Relaxed structures from a DFT study of these cases:
- Al on In's site with added H near the interface of amorphous HfO2 on amorphous In2O3
- Al on In's site near the interface of amorphous HfO2 on amorphous In2O3

They can include metastable forms and reference structures, such as a clean host or a free molecule. Learned potentials proposed many of the starting structures, and made any amorphous part.

A periodic cell (AlHHf40In51O158, charge +3), relaxed in r2SCAN:
251
Lattice="11 0 0 0 11 0 0 0 26.2338" pbc="T T T"
O 10.888 9.524 0.021
Hf 5.559 5.525 0.314
O 9.527 7.196 0.307
Hf 7.718 8.164 0.251
O 5.836 9.496 0.281
O 10.952 4.598 0.447
O 3.859 6.475 0.534
O 1.072 0.872 0.561
In 9.826 0.256 0.658
In 1.777 5.714 0.657
O 7.735 0.899 0.758
O 2.718 3.71 0.992
O 2.791 9.741 1.122
In 5.74 0.375 1.412
In 0.766 2.915 1.368
In 4.282 8.324 1.385
O 3.804 1.321 1.607
O 6.492 7.209 1.644
O 8.667 9.388 1.695
O 9.909 2.022 1.899
In 10.737 8.384 1.905
In 7.934 2.894 2.041
O 5.602 4.638 2.086
O 1.542 7.343 2.09
In 2.143 0.208 2.46
O 6.126 2.048 2.672
In 4.226 3.11 2.703
O 1.041 4.849 2.886
O 8.232 4.716 3.138
O 0.205 10.259 3.065
O 1.382 2.019 3.273
O 5.642 10.229 3.277
O 4.288 7.533 3.383
In 7.494 9.241 3.361
In 6.443 6 3.451
In 10.155 5.4 3.573
O 10.05 7.517 3.748
In 2.392 6.507 3.781
In 10.325 1.501 3.922
O 8.284 2.006 4.116
O 3.556 4.551 4.173
O 7.158 7.619 4.51
O 2.703 10.622 4.505
In 6.371 0.994 4.614
In 1.629 3.662 4.619
O 4.393 2.031 4.684
O 10.472 3.514 4.798
In 4.251 9.096 4.822
In 0.806 9.641 5.008
O 7.878 10.437 5.032
O 2.256 8.117 5.275
In 8.261 3.685 5.406
O 6.403 5.057 5.423
O 1.365 5.645 5.554
In 8.956 7.609 5.63
O 10.754 0.539 5.699
O 9.216 5.579 5.661
In 4.818 3.727 5.852
In 3.264 0.908 6.144
O 5.121 10.697 6.201
O 6.738 2.423 6.272
O 1.94 2.63 6.411
O 10.373 8.967 6.475
O 4.633 7.921 6.602
In 9.024 10.652 6.692
In 10.813 4.992 6.886
In 2.672 6.773 6.963
In 6.032 6.388 7.121
O 7.543 8.027 7.194
O 4.21 5.212 7.274
In 0.393 1.72 7.473
O 9.765 3.206 7.483
O 4.263 2.327 7.567
O 1.947 10.963 7.615
In 5.746 9.39 7.807
In 6.11 1.496 8.049
O 1.563 5.033 8.129
O 10.123 6.482 8.235
O 7.483 10.837 8.284
O 10.244 0.206 8.356
In 3.022 3.687 8.547
O 1.745 7.737 8.546
In 0.481 9.351 8.475
O 7.327 5.4 8.639
In 8.371 7.291 8.972
O 4.785 10.967 9.113
O 5.795 7.785 9.157
In 8.793 3.696 9.311
O 1.516 2.272 9.368
O 6.912 2.702 9.499
In 2.653 0.469 9.58
In 0.712 6.135 9.639
O 9.66 8.935 9.635
In 8.915 0.035 9.964
O 4.093 4.283 10.203
In 6.082 4.571 10.164
O 10.39 4.587 10.254
O 1.353 10.052 10.382
O 9.443 1.958 10.67
Al 5.191 7.789 10.807
In 5.339 0.248 11.11
In 0.38 2.934 11.119
O 3.49 7.465 11.106
O 7.956 7.533 11.111
H 7.339 8.313 11.173
O 3.518 1.099 11.422
O 0.561 7.15 11.435
O 7.746 4.427 11.464
O 5.96 9.274 11.513
O 1.699 4.664 11.616
O 5.686 6.233 11.584
In 9.864 8.335 11.732
In 2.01 8.701 11.797
In 3.631 5.435 11.962
O 9.018 10.261 11.952
O 6.922 0.965 12.119
In 8.261 2.647 12.412
In 7.537 6.082 12.735
O 0.932 1.576 12.776
In 0.15 5.516 12.87
O 10.216 3.678 12.952
In 2.996 2.32 13.086
O 4.475 3.77 13.132
O 0.307 9.09 13.238
O 9.449 6.89 13.308
In 7.306 10.249 13.285
In 10.435 10.957 13.396
O 3.217 9.172 13.453
O 6.175 8.489 13.88
O 9.227 1.528 13.991
O 3.657 6.247 14
O 7.15 3.244 14.186
O 1.643 3.854 14.24
O 6.568 5.879 14.541
O 3.706 1.007 14.576
Hf 0.117 2.635 14.602
O 8.909 9.426 14.613
Hf 4.268 8.054 14.729
O 0.677 6.339 14.757
In 2.243 10.477 14.787
Hf 5.44 4.126 14.869
O 6.925 0.285 15.117
Hf 10.453 7.983 15.135
O 0.508 0.546 15.182
O 6.335 8.429 15.371
Hf 2.377 5.435 15.499
Hf 7.978 2.11 15.671
O 9.647 3.535 15.687
O 1.227 8.833 15.688
O 3.61 3.837 15.925
O 3.848 9.696 16.081
Hf 4.928 0.613 16.229
O 9.125 6.384 16.161
O 5.912 2.516 16.306
O 3.368 7.127 16.347
Hf 7.152 6.689 16.419
Hf 8.124 10 16.508
O 9.212 0.721 16.622
O 0.927 2.494 16.611
O 5.727 5.236 16.727
O 9.875 8.917 16.925
Hf 9.388 4.669 17.316
O 1.774 5.039 17.377
Hf 2.313 8.538 17.402
Hf 0.144 0.85 17.452
O 8.055 3.148 17.535
O 7.262 8.358 17.493
O 6.316 10.805 17.474
O 3.586 1.092 17.595
Hf 2.599 3.119 17.682
O 1.333 10.31 17.996
Hf 6.282 3.922 18.087
O 0.782 7.428 18.105
O 7.669 5.587 18.242
O 4.439 3.34 18.581
O 10.637 4.449 18.787
O 8.554 10.167 18.79
O 10.072 1.567 19.044
O 1.511 1.671 18.97
Hf 10.194 8.616 18.979
Hf 6.559 9.672 19.114
O 3.219 9.05 19.187
Hf 2.932 0.143 19.442
Hf 1.262 5.804 19.368
O 5.834 7.874 19.499
O 2.162 3.886 19.641
O 3.184 6.271 19.594
O 9.005 7.308 19.815
O 4.984 10.756 19.899
O 6.14 4.481 20.103
Hf 0.241 2.935 20.164
Hf 7.145 6.423 20.255
Hf 8.957 0.553 20.434
O 10.546 9.997 20.38
O 7.228 1.803 20.58
Hf 4.119 3.652 20.555
O 0.453 7.513 20.575
Hf 4.038 7.662 20.576
O 3.661 1.691 20.818
O 7.222 10.241 21.032
O 0.317 4.941 21.166
O 1.977 10.725 21.244
O 9.599 2.47 21.349
O 8.475 5.141 21.259
Hf 5.662 0.775 21.557
O 5.477 6.625 21.56
Hf 7.49 3.488 21.836
Hf 0.883 9.113 21.828
Hf 9.908 6.551 21.865
O 1.112 2.478 21.997
O 3.221 4.721 21.98
O 7.825 7.569 21.998
O 5.405 2.845 22.146
O 2.771 8.05 22.088
O 9.295 0.146 22.398
O 10.017 8.536 22.669
O 4.278 10.919 22.734
Hf 2.514 1.084 22.837
Hf 8.049 9.565 22.903
Hf 1.342 4.461 23.02
O 6.497 4.785 23.195
O 0.661 6.482 23.171
Hf 10.252 1.78 23.301
Hf 6.519 6.802 23.418
O 6.792 0.324 23.505
O 8.24 2.786 23.523
Hf 4.466 4.413 23.624
O 6.164 8.837 23.626
O 0.837 0.574 23.805
O 3.025 2.835 23.818
O 9.227 6.28 23.903
O 1.167 9.026 23.884
O 10.785 3.656 24.009
O 4.603 6.435 24.041
Hf 2.637 7.305 24.075
O 2.519 5.231 24.491
Hf 5.043 10.31 24.55
Hf 10.469 7.882 24.726
O 8.573 9.017 24.814
O 3.165 0.459 24.867
O 9.381 1.125 25.035
O 3.532 8.926 24.96
Hf 7.452 1.781 25.115
In 9.409 4.726 25.312
O 6.928 6.565 25.441
O 5.007 3.894 25.512
O 5.509 1.135 25.588
O 1.25 7.31 25.623
Hf 1.789 10.15 25.571
In 3.576 2.273 25.885
O 7.857 3.596 26.191

A periodic cell (AlHHf40In51O158, charge +3), relaxed in r2SCAN:
251
Lattice="11 0 0 0 11 0 0 0 26.2338" pbc="T T T"
O 10.885 9.523 0.019
Hf 7.72 8.161 0.243
Hf 5.575 5.51 0.327
O 9.527 7.187 0.293
O 5.835 9.487 0.283
O 10.967 4.595 0.451
O 3.875 6.461 0.544
In 9.827 0.256 0.639
O 1.078 0.87 0.557
In 1.788 5.714 0.633
O 7.741 0.894 0.75
O 2.73 3.705 0.995
O 2.786 9.737 1.112
In 5.752 0.369 1.411
In 0.778 2.911 1.368
In 4.278 8.323 1.371
O 3.814 1.312 1.609
O 6.525 7.202 1.665
O 8.671 9.373 1.699
O 9.918 2.012 1.887
In 10.732 8.384 1.904
In 7.949 2.888 2.045
O 5.621 4.622 2.098
O 1.53 7.339 2.077
In 2.15 0.2 2.455
O 6.139 2.04 2.672
In 4.233 3.099 2.708
O 1.073 4.857 2.9
O 8.29 4.723 3.085
O 0.214 10.253 3.074
O 1.399 2.013 3.271
O 5.659 10.223 3.281
In 6.537 5.948 3.444
O 4.263 7.558 3.368
In 7.484 9.189 3.355
In 10.184 5.394 3.599
In 2.397 6.502 3.759
O 10.062 7.521 3.767
In 10.335 1.474 3.899
O 8.296 1.995 4.125
O 3.57 4.535 4.193
O 7.159 7.583 4.54
O 2.709 10.603 4.502
In 6.396 0.969 4.605
In 1.631 3.655 4.628
O 4.406 1.999 4.68
O 10.479 3.491 4.756
In 4.266 9.083 4.828
In 0.825 9.636 5.018
O 7.896 10.389 5.028
O 2.271 8.091 5.306
O 6.476 4.992 5.41
In 8.343 3.627 5.488
O 1.363 5.628 5.571
In 8.98 7.617 5.642
O 10.748 0.533 5.69
O 9.257 5.581 5.695
In 4.869 3.688 5.838
In 3.258 0.892 6.137
O 5.116 10.66 6.207
O 6.757 2.369 6.283
O 1.934 2.636 6.428
O 10.424 8.966 6.511
O 4.676 7.869 6.594
In 9.022 10.647 6.694
In 2.765 6.684 6.896
In 10.826 5.064 6.975
In 6.118 6.358 7.075
O 7.604 7.987 7.225
O 4.279 5.17 7.258
O 9.727 3.238 7.422
In 0.37 1.726 7.452
O 4.249 2.301 7.546
O 1.917 10.936 7.59
In 5.778 9.365 7.812
In 6.081 1.453 8.041
O 1.64 5.126 8.152
O 10.268 6.614 8.316
O 7.47 10.814 8.271
O 10.208 0.249 8.353
In 3.026 3.668 8.53
In 0.431 9.359 8.491
O 7.349 5.359 8.601
O 1.948 7.789 8.573
In 8.384 7.266 9.059
O 4.763 10.964 9.107
O 5.837 7.812 9.179
O 1.497 2.278 9.339
In 8.715 3.604 9.288
H 2.641 7.958 9.251
In 2.648 0.479 9.545
O 6.822 2.685 9.496
O 9.665 8.988 9.64
In 0.724 5.993 9.78
In 8.874 10.998 9.977
O 10.38 4.444 10.106
In 6.065 4.62 10.148
O 4.07 4.338 10.175
O 1.413 10.002 10.321
O 9.4 1.922 10.662
Al 5.297 7.877 10.85
O 3.499 7.58 10.959
In 5.295 0.348 11.105
In 0.341 2.885 11.12
O 8.056 7.353 11.095
O 3.476 1.211 11.37
O 7.704 4.389 11.444
O 0.542 7.179 11.447
O 1.649 4.749 11.54
O 5.644 6.268 11.596
O 5.826 9.405 11.612
In 9.771 8.3 11.747
In 1.985 8.716 11.845
In 3.619 5.502 11.922
O 8.979 10.259 11.971
O 6.898 0.992 12.122
In 8.232 2.636 12.403
In 7.558 6.099 12.684
O 0.926 1.584 12.784
O 10.208 3.695 12.911
In 0.16 5.53 12.944
In 2.981 2.357 13.087
O 4.441 3.83 13.122
O 0.284 9.092 13.236
In 7.216 10.2 13.211
O 9.48 6.884 13.406
O 3.205 9.225 13.449
In 10.338 10.908 13.47
O 3.57 6.326 13.945
O 6.142 8.447 13.897
O 9.231 1.562 13.993
O 7.13 3.219 14.178
O 1.616 3.899 14.198
O 6.591 5.857 14.514
O 3.692 1.032 14.564
Hf 0.102 2.641 14.584
O 8.885 9.424 14.604
Hf 4.237 8.085 14.723
Hf 5.453 4.123 14.847
O 0.676 6.336 14.826
In 2.219 10.51 14.782
O 6.91 0.271 15.087
Hf 10.439 7.972 15.143
O 0.478 0.555 15.187
O 6.311 8.408 15.382
Hf 2.392 5.447 15.504
Hf 7.966 2.101 15.665
O 9.634 3.543 15.675
O 1.229 8.843 15.675
O 3.6 3.835 15.901
O 3.829 9.717 16.073
Hf 4.922 0.62 16.212
O 9.12 6.387 16.186
O 5.905 2.512 16.304
O 3.378 7.132 16.349
Hf 7.141 6.682 16.402
Hf 8.101 9.995 16.486
O 9.195 0.715 16.613
O 0.925 2.504 16.588
O 5.721 5.227 16.705
O 9.865 8.931 16.919
Hf 9.377 4.667 17.313
Hf 0.133 0.859 17.44
O 1.787 5.046 17.38
Hf 2.3 8.547 17.389
O 8.046 3.144 17.529
O 7.262 8.353 17.487
O 6.303 10.803 17.46
O 3.583 1.099 17.587
Hf 2.593 3.123 17.673
O 1.327 10.322 17.983
Hf 6.273 3.92 18.078
O 0.775 7.434 18.098
O 7.651 5.582 18.239
O 4.428 3.352 18.574
O 10.636 4.452 18.778
O 8.542 10.171 18.787
O 10.062 1.573 19.035
O 1.502 1.681 18.954
Hf 10.178 8.618 18.967
Hf 6.553 9.674 19.102
O 3.208 9.056 19.178
Hf 2.926 0.15 19.429
Hf 1.257 5.809 19.363
O 5.827 7.876 19.49
O 2.154 3.888 19.639
O 3.18 6.271 19.596
O 8.997 7.306 19.81
O 4.977 10.76 19.889
O 6.13 4.481 20.098
Hf 0.235 2.94 20.157
Hf 7.136 6.423 20.244
Hf 8.949 0.555 20.425
O 10.539 9.999 20.367
Hf 4.109 3.66 20.549
O 7.22 1.806 20.574
O 0.445 7.515 20.568
Hf 4.032 7.671 20.564
O 3.656 1.696 20.809
O 7.212 10.244 21.027
O 0.307 4.944 21.163
O 1.968 10.735 21.234
O 9.593 2.474 21.34
O 8.465 5.144 21.254
Hf 5.654 0.778 21.546
O 5.471 6.631 21.55
Hf 7.478 3.492 21.83
Hf 0.875 9.12 21.814
Hf 9.9 6.553 21.857
O 1.105 2.484 21.994
O 3.212 4.723 21.982
O 7.818 7.571 21.995
O 5.395 2.848 22.143
O 2.764 8.06 22.074
O 9.291 0.148 22.39
O 10.012 8.538 22.661
O 4.273 10.921 22.728
Hf 2.508 1.088 22.831
Hf 8.044 9.568 22.896
Hf 1.333 4.465 23.018
O 6.488 4.788 23.193
O 0.66 6.487 23.164
Hf 10.246 1.787 23.291
Hf 6.506 6.805 23.409
O 6.787 0.326 23.503
O 8.231 2.785 23.513
Hf 4.458 4.415 23.623
O 6.161 8.839 23.625
O 0.832 0.581 23.801
O 3.021 2.836 23.82
O 9.229 6.281 23.901
O 1.162 9.033 23.871
O 10.776 3.661 24.009
O 4.587 6.441 24.02
Hf 2.631 7.311 24.057
O 2.509 5.235 24.495
Hf 5.041 10.315 24.542
Hf 10.468 7.884 24.715
O 8.575 9.022 24.81
O 3.164 0.458 24.862
O 9.377 1.131 25.025
O 3.53 8.925 24.952
Hf 7.45 1.786 25.109
In 9.415 4.739 25.325
O 6.913 6.571 25.439
O 5.008 3.896 25.512
O 5.509 1.133 25.589
O 1.254 7.322 25.614
Hf 1.787 10.148 25.562
In 3.579 2.267 25.885
O 7.857 3.601 26.19

A periodic cell (AlHHf40In51O158, charge +1), relaxed in r2SCAN:
251
Lattice="11 0 0 0 11 0 0 0 26.2338" pbc="T T T"
O 10.901 9.512 0.034
O 9.541 7.154 0.237
Hf 7.719 8.203 0.202
O 5.917 9.501 0.203
O 0.049 4.607 0.414
Hf 5.596 5.525 0.361
In 9.868 0.276 0.629
O 1.091 0.828 0.603
In 1.855 5.747 0.589
O 3.939 6.529 0.607
O 7.762 0.921 0.753
O 2.754 3.709 1.019
O 2.871 9.647 1.171
In 5.769 0.347 1.392
In 0.795 2.942 1.445
O 3.809 1.278 1.604
In 4.466 8.345 1.59
O 6.541 7.243 1.712
O 8.686 9.339 1.673
O 9.926 2.023 1.916
In 10.708 8.316 1.931
In 7.931 2.869 2.079
O 5.62 4.592 2.118
O 1.491 7.23 2.137
In 2.159 0.133 2.487
O 6.129 1.965 2.713
In 4.226 3.052 2.72
O 1.006 4.723 2.942
O 8.228 4.702 3.109
O 5.569 9.968 3.064
O 0.224 10.152 3.074
O 1.387 1.93 3.307
In 7.477 9.068 3.314
In 6.432 5.919 3.537
O 4.308 7.374 3.513
In 10.141 5.313 3.657
In 2.372 6.394 3.822
O 9.967 7.433 3.768
In 10.307 1.437 3.929
O 8.268 1.969 4.153
O 3.537 4.459 4.199
O 2.694 10.47 4.491
In 6.341 0.885 4.639
O 7.115 7.551 4.603
O 4.339 1.936 4.664
In 1.62 3.558 4.68
O 10.466 3.414 4.845
O 7.88 10.371 4.878
In 4.261 8.941 4.963
In 0.801 9.525 5.033
O 2.252 7.992 5.349
In 8.245 3.543 5.548
O 6.395 4.941 5.484
O 1.323 5.537 5.593
O 10.726 0.418 5.672
O 9.2 5.442 5.719
In 8.906 7.466 5.718
In 4.809 3.595 5.868
In 3.223 0.768 6.112
O 5.11 10.594 6.108
O 6.651 2.308 6.303
O 1.861 2.485 6.456
O 10.332 8.845 6.465
In 8.994 10.555 6.599
O 4.636 7.806 6.76
In 10.785 4.793 6.952
In 2.632 6.643 7.042
O 4.144 5.037 7.279
In 5.972 6.188 7.278
O 9.646 2.975 7.419
O 7.542 7.747 7.355
In 0.332 1.493 7.515
O 1.857 10.787 7.529
O 4.181 2.146 7.561
In 5.978 1.238 8.018
O 7.433 10.726 7.989
In 5.859 9.107 8.066
O 1.533 4.897 8.154
O 10.211 6.413 8.193
O 10.136 10.984 8.383
In 2.942 3.5 8.532
In 0.352 9.111 8.529
O 7.338 5.034 8.635
O 1.765 7.593 8.671
O 4.667 10.678 9.004
In 8.444 6.912 9.085
In 8.65 3.26 9.295
O 5.689 7.269 9.277
O 1.464 2.084 9.38
In 2.614 0.252 9.474
O 6.737 2.357 9.58
In 0.676 5.953 9.716
O 9.598 8.697 9.723
In 8.648 10.617 9.938
O 10.275 4.299 9.994
O 4.053 4.139 10.164
In 6.051 4.37 10.189
O 6.82 9.41 10.182
O 1.283 9.92 10.339
O 9.273 1.603 10.706
Al 6.254 7.719 10.911
In 0.256 2.864 11.102
In 5.292 10.597 11.062
O 7.902 6.996 11.151
O 3.561 0.693 11.29
O 7.679 3.995 11.443
O 1.571 4.67 11.383
O 0.343 7.127 11.4
O 5.552 6.059 11.653
In 9.54 8.153 11.845
In 3.531 5.165 11.946
In 1.744 8.718 11.909
O 8.734 10.102 12.15
In 7.827 2.068 12.262
O 5.514 8.725 12.281
O 3.003 7.143 12.368
O 6.399 0.598 12.467
H 5.989 5.941 12.525
O 1.065 1.832 12.761
In 3.201 1.952 12.848
O 10.191 3.956 12.946
O 4.49 3.529 12.97
In 0.465 5.661 12.982
In 8.368 5.084 13.103
O 0.087 9.036 13.305
O 3.063 9.461 13.432
O 9.569 6.79 13.486
In 6.996 9.874 13.569
In 10.119 10.824 13.64
O 9.238 1.657 13.897
Hf 4.205 7.871 13.962
O 7.164 3.231 14.054
O 1.567 4.17 14.231
O 4.1 5.786 14.156
O 6.771 5.764 14.236
Hf 0.153 2.777 14.519
O 3.766 1.104 14.644
Hf 5.363 4.17 14.742
O 6.039 8.314 14.788
O 8.779 9.379 14.778
O 0.798 6.513 14.918
In 2.267 10.621 14.909
O 0.478 0.676 15.109
O 6.954 0.338 15.235
Hf 10.456 8 15.215
Hf 2.505 5.53 15.54
Hf 7.985 2.235 15.644
O 9.621 3.704 15.621
O 1.127 9.051 15.739
O 3.605 3.818 15.914
O 3.317 7.437 15.876
Hf 6.996 6.957 16.036
O 9.024 6.553 16.129
Hf 4.957 0.715 16.311
O 5.951 2.686 16.265
O 3.774 10.028 16.374
O 0.957 2.622 16.538
O 5.741 5.436 16.524
O 9.27 0.895 16.591
Hf 8.175 10.168 16.655
O 9.883 9.025 17.015
Hf 9.323 4.859 17.282
O 7.085 8.549 17.269
Hf 2.405 8.678 17.262
Hf 0.18 0.987 17.428
O 1.966 5.206 17.43
O 8.046 3.303 17.499
O 6.377 0.064 17.626
O 3.682 1.331 17.726
Hf 2.625 3.206 17.685
Hf 6.266 4.143 17.97
O 1.381 10.448 17.983
O 0.848 7.535 18.096
O 7.617 5.733 18.217
O 4.425 3.667 18.542
O 10.662 4.586 18.698
O 8.549 10.22 18.823
O 1.492 1.786 18.942
O 10.067 1.653 19.028
Hf 10.28 8.69 18.999
Hf 6.532 9.752 19.119
O 3.198 9.088 19.157
Hf 2.93 0.213 19.4
Hf 1.305 5.919 19.352
O 5.865 7.925 19.445
O 2.149 3.97 19.66
O 3.238 6.31 19.677
O 9.056 7.372 19.796
O 4.944 10.736 19.965
Hf 0.231 3.057 20.133
O 6.191 4.542 20.082
Hf 7.176 6.484 20.2
Hf 8.957 0.635 20.426
O 10.577 10.1 20.39
Hf 4.129 3.781 20.533
O 7.226 1.858 20.597
O 0.498 7.613 20.59
Hf 4.07 7.776 20.555
O 3.717 1.797 20.739
O 7.216 10.306 21.029
O 0.307 5.04 21.152
O 2.012 10.826 21.222
O 9.594 2.567 21.328
O 8.486 5.224 21.258
Hf 5.645 0.858 21.549
O 5.513 6.706 21.533
Hf 7.487 3.566 21.81
Hf 0.912 9.223 21.834
Hf 9.916 6.638 21.85
O 1.117 2.585 21.971
O 3.219 4.777 22.014
O 7.854 7.652 21.983
O 5.399 2.932 22.147
O 2.801 8.149 22.073
O 9.276 0.232 22.383
O 10.045 8.622 22.667
O 4.274 0.033 22.754
Hf 2.487 1.157 22.843
Hf 8.055 9.633 22.887
Hf 1.332 4.535 23.019
O 6.505 4.841 23.198
O 0.678 6.556 23.186
Hf 10.234 1.876 23.279
Hf 6.534 6.852 23.385
O 6.796 0.371 23.516
O 8.208 2.818 23.499
Hf 4.479 4.451 23.632
O 6.178 8.887 23.6
O 0.796 0.647 23.716
O 3.03 2.876 23.847
O 9.236 6.349 23.878
O 1.2 9.101 23.881
O 10.756 3.751 23.99
O 4.604 6.482 23.994
Hf 2.672 7.363 24.034
O 2.514 5.289 24.522
Hf 5.057 10.353 24.538
Hf 10.502 7.941 24.705
O 8.603 9.069 24.804
O 3.122 0.46 24.896
O 3.58 8.955 24.915
O 9.396 1.196 25.031
Hf 7.466 1.839 25.116
In 9.434 4.855 25.383
O 6.91 6.598 25.444
O 5.01 3.937 25.526
O 5.513 1.174 25.597
O 1.327 7.428 25.63
Hf 1.858 10.067 25.663
In 3.577 2.272 25.898
O 7.88 3.646 26.208

A periodic cell (AlHHf40In51O158, charge +1), relaxed in r2SCAN:
251
Lattice="11 0 0 0 11 0 0 0 26.2338" pbc="T T T"
O 10.918 9.532 0.036
O 9.543 7.193 0.248
Hf 7.73 8.245 0.201
O 5.92 9.544 0.19
Hf 5.509 5.603 0.306
O 0.024 4.632 0.413
In 9.865 0.289 0.607
O 1.103 0.855 0.589
O 3.875 6.617 0.63
O 7.762 0.941 0.727
In 1.806 5.787 0.674
O 2.74 3.752 1.012
O 2.867 9.687 1.172
In 5.763 0.412 1.349
In 0.789 2.958 1.425
O 3.799 1.324 1.579
In 4.473 8.42 1.612
O 6.526 7.354 1.731
O 8.71 9.402 1.652
O 9.939 2.035 1.877
In 7.955 2.905 2.02
In 10.703 8.385 1.954
O 5.573 4.713 2.081
O 1.469 7.294 2.202
In 2.168 0.173 2.485
O 6.108 2.081 2.623
In 4.2 3.145 2.671
O 0.991 4.763 2.911
O 5.62 10.088 3.05
O 0.238 10.196 3.123
O 8.192 4.707 3.176
O 1.377 1.964 3.307
In 7.499 9.109 3.295
In 6.384 6.018 3.512
In 10.141 5.362 3.642
O 4.322 7.476 3.551
O 9.876 7.458 3.725
In 10.302 1.423 3.901
In 2.385 6.472 3.867
O 8.272 1.969 4.034
O 3.494 4.573 4.183
In 6.339 0.94 4.488
O 2.729 10.493 4.478
O 4.279 2.062 4.569
O 7.079 7.629 4.619
In 1.588 3.611 4.663
O 10.429 3.431 4.808
O 7.933 10.432 4.817
In 4.319 9.006 5.047
In 0.866 9.595 5.104
In 8.213 3.626 5.356
O 6.354 5.05 5.447
O 2.305 8.029 5.424
O 1.255 5.582 5.591
O 10.735 0.45 5.677
O 9.197 5.468 5.729
In 8.89 7.489 5.702
In 4.779 3.703 5.809
In 3.202 0.876 6.041
O 5.138 10.802 5.982
O 6.66 2.414 6.128
O 1.812 2.545 6.459
O 10.362 8.828 6.455
In 9.021 10.541 6.554
O 4.716 7.967 6.876
In 10.742 4.776 6.98
In 2.588 6.644 7.072
In 5.981 6.257 7.243
O 4.141 5.147 7.289
O 4.223 2.283 7.414
O 7.59 7.722 7.375
In 0.321 1.474 7.538
O 9.658 2.943 7.467
O 1.881 10.824 7.461
In 5.977 1.198 7.679
O 7.455 10.728 7.878
O 1.519 4.893 8.155
O 10.196 6.405 8.251
In 5.956 9.149 8.258
O 10.156 10.907 8.391
In 2.89 3.444 8.491
O 7.274 4.94 8.65
In 0.271 9.016 8.57
O 1.755 7.576 8.719
O 4.645 10.805 8.825
In 8.393 6.836 9.127
In 8.627 3.236 9.321
O 5.893 7.313 9.337
O 1.449 2.019 9.38
In 2.608 0.163 9.458
O 6.6 2.132 9.524
In 0.673 5.909 9.757
O 9.512 8.644 9.776
In 8.684 10.633 9.945
O 10.273 4.278 10.015
O 3.958 3.824 10.208
In 5.947 4.202 10.163
O 6.777 9.787 10.237
O 1.274 9.859 10.356
In 5.61 0.487 10.645
O 9.291 1.598 10.693
In 0.278 2.845 11.105
Al 6.168 7.256 11.056
O 3.633 0.667 11.242
O 7.675 3.876 11.34
O 7.909 6.885 11.267
O 1.563 4.657 11.422
O 0.335 7.099 11.43
O 5.504 5.736 11.561
H 4.932 9.097 11.811
In 9.55 8.15 11.889
In 1.777 8.65 11.93
In 3.554 5.087 11.96
O 8.763 10.102 12.197
O 5.541 8.496 12.262
In 7.992 2.092 12.373
O 3.063 7.103 12.393
O 6.448 0.692 12.513
O 1.06 1.792 12.768
In 3.201 1.87 12.837
O 10.101 3.917 12.949
In 8.218 5.187 12.928
O 4.464 3.449 13.037
In 0.396 5.605 13.011
O 0.128 9 13.327
O 3.137 9.402 13.439
O 9.545 6.777 13.512
In 7.001 9.924 13.543
In 10.16 10.773 13.698
O 9.29 1.609 13.976
O 7.193 3.221 14.065
Hf 4.195 7.782 14.088
O 1.53 4.139 14.246
O 4.09 5.73 14.199
O 6.847 5.715 14.389
Hf 0.143 2.742 14.544
O 3.77 1.042 14.647
Hf 5.387 4.156 14.742
O 6.061 8.305 14.753
O 8.791 9.359 14.793
O 0.802 6.486 14.921
In 2.296 10.555 14.916
O 0.516 0.635 15.138
O 6.961 0.326 15.239
Hf 10.464 7.966 15.244
Hf 2.487 5.465 15.559
Hf 7.99 2.242 15.682
O 9.643 3.67 15.675
O 1.154 9.009 15.763
O 3.594 3.77 15.936
O 3.311 7.375 15.933
Hf 7.016 6.919 16.085
O 9.065 6.56 16.191
Hf 4.959 0.694 16.316
O 5.953 2.68 16.27
O 3.804 9.975 16.397
O 9.273 0.886 16.614
O 0.959 2.587 16.557
O 5.683 5.448 16.572
Hf 8.181 10.157 16.657
O 9.907 9.04 17.029
Hf 9.332 4.845 17.303
O 7.074 8.558 17.28
Hf 2.414 8.653 17.306
Hf 0.187 0.95 17.44
O 1.948 5.167 17.449
O 8.032 3.307 17.528
O 6.394 0.076 17.63
O 3.673 1.292 17.725
Hf 2.627 3.17 17.699
Hf 6.245 4.146 17.976
O 1.395 10.414 18.009
O 0.852 7.511 18.115
O 7.601 5.748 18.202
O 4.429 3.609 18.565
O 10.661 4.569 18.727
O 8.55 10.203 18.834
O 10.074 1.637 19.032
O 1.495 1.756 18.96
Hf 10.287 8.678 19.009
Hf 6.53 9.749 19.116
O 3.205 9.066 19.201
Hf 2.934 0.194 19.418
Hf 1.311 5.896 19.37
O 5.862 7.922 19.476
O 2.152 3.947 19.677
O 3.251 6.286 19.682
O 9.069 7.35 19.798
O 4.952 10.752 19.951
Hf 0.235 3.039 20.138
O 6.186 4.553 20.085
Hf 7.177 6.484 20.205
Hf 8.956 0.627 20.421
O 10.583 10.085 20.398
Hf 4.128 3.769 20.545
O 7.231 1.855 20.594
O 0.508 7.601 20.608
Hf 4.075 7.741 20.591
O 3.703 1.786 20.77
O 7.212 10.303 21.028
O 0.318 5.035 21.166
O 2.017 10.805 21.239
O 9.595 2.565 21.323
O 8.486 5.223 21.264
Hf 5.651 0.853 21.546
O 5.525 6.693 21.576
Hf 7.493 3.56 21.804
Hf 9.918 6.635 21.854
Hf 0.918 9.207 21.85
O 1.113 2.572 21.983
O 3.229 4.788 22.017
O 7.863 7.66 21.972
O 5.407 2.93 22.145
O 2.804 8.108 22.11
O 9.284 0.229 22.376
O 4.282 0.011 22.742
O 10.051 8.619 22.676
Hf 2.502 1.151 22.838
Hf 8.062 9.632 22.881
Hf 1.338 4.535 23.029
O 6.521 4.826 23.218
O 0.638 6.538 23.227
Hf 10.25 1.867 23.267
Hf 6.595 6.834 23.409
O 6.804 0.367 23.5
O 8.227 2.819 23.486
Hf 4.488 4.458 23.632
O 6.198 8.871 23.615
O 0.81 0.63 23.72
O 3.03 2.884 23.84
O 9.171 6.362 23.876
O 1.208 9.083 23.899
O 10.763 3.742 23.994
O 4.657 6.468 24.09
Hf 2.687 7.358 24.083
O 2.53 5.294 24.511
Hf 5.069 10.351 24.531
Hf 10.504 7.944 24.72
O 8.618 9.096 24.804
O 3.136 0.473 24.879
O 3.586 8.967 24.93
O 9.402 1.186 25.008
Hf 7.474 1.838 25.09
In 9.431 4.851 25.35
O 4.991 3.956 25.538
O 6.928 6.618 25.482
O 5.512 1.202 25.555
O 1.319 7.417 25.654
Hf 1.863 10.098 25.652
In 3.564 2.293 25.884
O 7.904 3.638 26.178
